Relaxed structures from a DFT study of these cases:
- the reaction Ti(CH3)* + F* + CH4(g) → Ti(CH3)2* + HF(g) at a top Ti atom (originally bonded to 4 O and 2 F) on fluorinated anatase TiO2(101), with 10.3 F per nm²
- the reaction Ti(CH3)2* + 2 F* → Ti vacancy + TiF2(CH3)2(g) at a top Ti atom (originally bonded to 4 O and 2 F) on fluorinated anatase TiO2(101), with 10.3 F per nm²
- the reaction Ti* + 4 F* → Ti vacancy + TiF4(g) at a top Ti atom (originally bonded to 4 O and 2 F) on fluorinated anatase TiO2(101), with 10.3 F per nm²
- the reaction Ti* + 4 F* + 2 CH4(g) → Ti vacancy + TiF2(CH3)2(g) + 2 HF(g) at a top Ti atom (originally bonded to 4 O and 2 F) on fluorinated anatase TiO2(101), with 10.3 F per nm²
- the reaction Ti(CH3)* + F* + Al(CH3)3(g) → Ti(CH3)2* + AlF(CH3)2(g) at a top Ti atom (originally bonded to 4 O and 2 F) on fluorinated anatase TiO2(101), with 10.3 F per nm²
- the reaction Ti* + 4 F* + 2 Al(CH3)3(g) → Ti vacancy + TiF2(CH3)2(g) + 2 AlF(CH3)2(g) at a top Ti atom (originally bonded to 4 O and 2 F) on fluorinated anatase TiO2(101), with 10.3 F per nm²
- a top Ti atom (originally bonded to 4 O and 2 F) carrying 1 CH3 (the surface has 1 F fewer) on fluorinated anatase TiO2(101), with 10.3 F per nm²
- a top Ti atom (originally bonded to 4 O and 2 F) carrying 2 CH3 (the surface has 2 F fewer) on fluorinated anatase TiO2(101), with 10.3 F per nm²

They can include metastable forms and reference structures, such as a clean host or a free molecule. Learned potentials proposed many of the starting structures, and made any amorphous part.

A slab (2 C, 22 F, 6 H, 84 O and 48 Ti atoms), relaxed in r2SCAN+rVV10 with the first 42 atoms held:
162
Lattice="11.3252 0 0 0 10.2475 0 0 0 35" pbc="T T F"
F 3.767 3.546 6.002
F 7.538 3.544 6.002
F 11.314 3.545 6
F 1.879 8.669 6.002
F 5.65 8.667 6.001
F 9.429 8.669 6.001
F 3.764 1.224 7.089
F 7.542 1.224 7.09
F 11.317 1.224 7.089
F 1.877 6.347 7.089
F 5.652 6.347 7.089
F 9.429 6.348 7.089
Ti 3.766 3.128 7.697
Ti 7.542 3.128 7.697
Ti 11.317 3.127 7.695
Ti 1.878 8.25 7.697
Ti 5.652 8.25 7.696
Ti 9.428 8.251 7.696
O 1.878 3.411 7.979
O 5.653 3.412 7.981
O 9.428 3.411 7.98
O 3.765 8.535 7.982
O 7.541 8.535 7.98
O 11.316 8.536 7.98
O 3.765 4.921 8.495
O 7.541 4.921 8.493
O 11.316 4.92 8.493
O 1.878 10.044 8.495
O 5.653 10.044 8.493
O 9.428 10.045 8.494
Ti 3.766 0.142 8.724
Ti 7.541 0.141 8.724
Ti 11.317 0.142 8.724
Ti 1.879 5.265 8.725
Ti 5.654 5.265 8.725
Ti 9.43 5.266 8.725
O 3.767 1.957 9.402
O 7.542 1.957 9.403
O 11.316 1.958 9.403
O 1.879 7.081 9.402
O 5.655 7.081 9.403
O 9.43 7.081 9.403
O 1.878 4.926 10.568
O 5.653 4.926 10.567
O 9.429 4.926 10.567
O 3.766 10.049 10.569
O 7.54 10.047 10.564
O 11.317 10.049 10.569
Ti 3.766 1.677 11.264
Ti 7.541 1.668 11.272
Ti 11.316 1.677 11.264
Ti 1.879 6.805 11.265
Ti 5.659 6.808 11.264
Ti 9.424 6.807 11.264
O 1.879 2.028 11.464
O 5.652 2.025 11.466
O 9.43 2.025 11.466
O 3.766 7.154 11.463
O 7.541 7.152 11.459
O 11.316 7.154 11.463
O 3.766 3.504 12.029
O 7.541 3.503 12.024
O 11.316 3.504 12.029
O 1.879 8.628 12.036
O 5.653 8.63 12.032
O 9.429 8.63 12.032
Ti 1.879 3.856 12.218
Ti 5.655 3.856 12.212
Ti 9.427 3.856 12.213
Ti 3.767 8.978 12.223
Ti 7.541 8.991 12.23
Ti 11.315 8.978 12.222
O 3.76 0.588 12.909
O 7.541 0.583 12.906
O 11.323 0.588 12.908
O 1.879 5.717 12.905
O 5.654 5.718 12.902
O 9.428 5.717 12.902
O 1.879 3.564 14.093
O 5.66 3.563 14.09
O 9.422 3.563 14.09
O 3.768 8.679 14.103
O 7.541 8.669 14.093
O 11.314 8.679 14.103
Ti 3.765 0.286 14.775
Ti 7.541 0.272 14.813
Ti 11.317 0.286 14.775
Ti 1.878 5.424 14.772
Ti 5.668 5.43 14.768
Ti 9.415 5.43 14.769
O 1.879 0.634 14.983
O 5.651 0.649 14.963
O 9.431 0.649 14.964
O 3.767 5.783 14.964
O 7.541 5.776 14.969
O 11.315 5.783 14.964
O 3.762 2.123 15.524
O 11.32 2.123 15.524
O 7.541 2.118 15.553
O 1.879 7.247 15.56
O 5.659 7.245 15.568
O 9.423 7.245 15.567
Ti 1.878 2.464 15.735
Ti 5.651 2.467 15.72
Ti 9.431 2.467 15.721
Ti 3.769 7.585 15.755
Ti 7.541 7.631 15.774
Ti 11.314 7.585 15.755
O 1.878 4.353 16.423
O 5.641 4.357 16.414
O 9.441 4.357 16.414
O 3.779 9.474 16.441
O 7.541 9.471 16.417
O 11.303 9.474 16.442
O 1.878 2.194 17.605
O 5.62 2.2 17.594
O 9.462 2.2 17.593
O 3.767 7.314 17.625
O 11.315 7.314 17.625
O 7.541 7.346 17.652
Ti 1.878 4.03 18.249
Ti 5.645 4.04 18.237
Ti 9.438 4.041 18.238
Ti 3.768 9.162 18.271
Ti 11.314 9.161 18.271
Ti 7.541 9.106 18.363
O 7.541 4.345 18.455
O 0 4.38 18.493
O 3.757 4.38 18.493
O 1.878 9.49 18.515
O 5.661 9.491 18.537
O 9.421 9.491 18.537
O 3.766 0.751 19.031
O 7.541 0.816 18.972
O 11.317 0.751 19.031
O 1.878 5.871 19.059
O 5.65 5.851 19.053
O 9.432 5.851 19.053
Ti 1.878 1.038 19.32
Ti 5.665 1.062 19.28
Ti 9.417 1.062 19.28
Ti 7.541 6.11 19.302
Ti 3.761 6.158 19.322
Ti 11.321 6.158 19.322
F 1.879 2.94 19.905
F 5.647 2.959 19.895
F 9.435 2.959 19.895
F 3.779 8.066 19.921
F 11.303 8.065 19.921
C 7.54 8.221 20.389
H 7.542 9.309 20.561
H 6.647 7.893 20.928
H 8.432 7.892 20.929
F 1.879 0.621 21.018
F 5.707 0.648 20.99
F 9.375 0.648 20.99
F 3.794 5.752 21.028
F 11.288 5.751 21.028
H 7.538 4.384 21.203
C 7.542 5.476 21.29
H 6.648 5.796 21.828
H 8.439 5.79 21.825

A slab (2 C, 22 F, 6 H, 84 O and 48 Ti atoms), relaxed in r2SCAN+rVV10 with the first 42 atoms held:
162
Lattice="11.3252 0 0 0 10.2475 0 0 0 35" pbc="T T F"
F 3.767 3.546 6.002
F 7.538 3.544 6.002
F 11.314 3.545 6
F 1.879 8.669 6.002
F 5.65 8.667 6.001
F 9.429 8.669 6.001
F 3.764 1.224 7.089
F 7.542 1.224 7.09
F 11.317 1.224 7.089
F 1.877 6.347 7.089
F 5.652 6.347 7.089
F 9.429 6.348 7.089
Ti 3.766 3.128 7.697
Ti 7.542 3.128 7.697
Ti 11.317 3.127 7.695
Ti 1.878 8.25 7.697
Ti 5.652 8.25 7.696
Ti 9.428 8.251 7.696
O 1.878 3.411 7.979
O 5.653 3.412 7.981
O 9.428 3.411 7.98
O 3.765 8.535 7.982
O 7.541 8.535 7.98
O 11.316 8.536 7.98
O 3.765 4.921 8.495
O 7.541 4.921 8.493
O 11.316 4.92 8.493
O 1.878 10.044 8.495
O 5.653 10.044 8.493
O 9.428 10.045 8.494
Ti 3.766 0.142 8.724
Ti 7.541 0.141 8.724
Ti 11.317 0.142 8.724
Ti 1.879 5.265 8.725
Ti 5.654 5.265 8.725
Ti 9.43 5.266 8.725
O 3.767 1.957 9.402
O 7.542 1.957 9.403
O 11.316 1.958 9.403
O 1.879 7.081 9.402
O 5.655 7.081 9.403
O 9.43 7.081 9.403
O 1.878 4.926 10.568
O 5.653 4.926 10.567
O 9.429 4.926 10.567
O 3.766 10.049 10.569
O 7.541 10.047 10.564
O 11.316 10.049 10.569
Ti 3.766 1.677 11.264
Ti 7.541 1.668 11.272
Ti 11.316 1.677 11.264
Ti 1.879 6.805 11.265
Ti 5.659 6.808 11.264
Ti 9.424 6.808 11.264
O 1.879 2.028 11.464
O 5.652 2.025 11.467
O 9.43 2.024 11.466
O 3.766 7.154 11.463
O 7.541 7.152 11.459
O 11.316 7.154 11.463
O 3.766 3.504 12.03
O 7.541 3.503 12.024
O 11.316 3.504 12.03
O 1.879 8.628 12.037
O 5.653 8.63 12.033
O 9.429 8.63 12.033
Ti 1.879 3.856 12.218
Ti 5.655 3.856 12.213
Ti 9.427 3.856 12.213
Ti 3.767 8.978 12.223
Ti 7.541 8.992 12.23
Ti 11.315 8.978 12.222
O 3.76 0.588 12.909
O 7.541 0.582 12.907
O 11.323 0.588 12.909
O 1.879 5.717 12.905
O 5.654 5.718 12.902
O 9.428 5.718 12.902
O 1.879 3.564 14.093
O 5.661 3.564 14.09
O 9.421 3.563 14.089
O 3.769 8.679 14.103
O 7.541 8.668 14.093
O 11.314 8.679 14.103
Ti 3.765 0.286 14.776
Ti 7.541 0.272 14.813
Ti 11.317 0.286 14.775
Ti 1.879 5.424 14.771
Ti 5.668 5.43 14.769
Ti 9.414 5.43 14.769
O 1.878 0.634 14.984
O 5.651 0.649 14.964
O 9.431 0.649 14.963
O 3.767 5.784 14.964
O 7.541 5.776 14.969
O 11.315 5.783 14.964
O 3.762 2.123 15.524
O 11.32 2.123 15.524
O 7.541 2.118 15.553
O 1.879 7.247 15.561
O 5.66 7.245 15.569
O 9.423 7.245 15.569
Ti 1.878 2.464 15.734
Ti 5.651 2.467 15.72
Ti 9.431 2.467 15.721
Ti 3.769 7.585 15.756
Ti 7.541 7.633 15.773
Ti 11.314 7.585 15.755
O 1.879 4.353 16.422
O 5.642 4.357 16.414
O 9.441 4.357 16.414
O 3.779 9.474 16.442
O 7.541 9.471 16.418
O 11.303 9.474 16.442
O 1.879 2.194 17.604
O 5.619 2.2 17.593
O 9.463 2.2 17.593
O 3.767 7.314 17.625
O 11.315 7.314 17.625
O 7.541 7.347 17.654
Ti 1.879 4.029 18.249
Ti 5.645 4.04 18.237
Ti 9.438 4.04 18.237
Ti 3.768 9.162 18.272
Ti 11.314 9.162 18.271
Ti 7.541 9.106 18.366
O 7.541 4.343 18.454
O 0.001 4.38 18.492
O 3.757 4.38 18.493
O 1.878 9.49 18.516
O 5.662 9.491 18.537
O 9.421 9.491 18.538
O 3.765 0.751 19.031
O 7.541 0.818 18.971
O 11.317 0.751 19.031
O 9.432 5.85 19.052
O 1.879 5.871 19.06
O 5.65 5.85 19.051
Ti 1.878 1.038 19.32
Ti 5.665 1.063 19.28
Ti 9.417 1.062 19.28
Ti 7.541 6.111 19.297
Ti 3.762 6.158 19.322
Ti 11.321 6.158 19.322
F 1.878 2.94 19.905
F 5.647 2.959 19.895
F 9.436 2.959 19.895
F 3.779 8.066 19.921
F 11.303 8.065 19.922
C 7.542 8.224 20.391
H 7.535 9.314 20.554
H 6.652 7.896 20.935
H 8.437 7.905 20.931
F 1.879 0.621 21.018
F 5.708 0.648 20.989
F 9.374 0.648 20.99
F 3.796 5.752 21.028
F 11.288 5.751 21.028
H 7.553 4.395 21.201
C 7.541 5.487 21.289
H 6.64 5.794 21.821
H 8.431 5.812 21.83

A molecule (2 C, 2 F, 6 H and 1 Ti atoms), relaxed in r2SCAN+rVV10:
11
pbc="F F F"
Ti 0.275 -0.198 0.777
F 0.309 0.981 2.085
F 0.85 -1.813 1.183
C 1.399 0.523 -0.783
H 2.444 0.63 -0.478
H 1.343 -0.173 -1.625
H 1.014 1.499 -1.09
C -1.65 -0.344 0.078
H -1.997 0.643 -0.24
H -1.678 -1.031 -0.772
H -2.31 -0.719 0.864
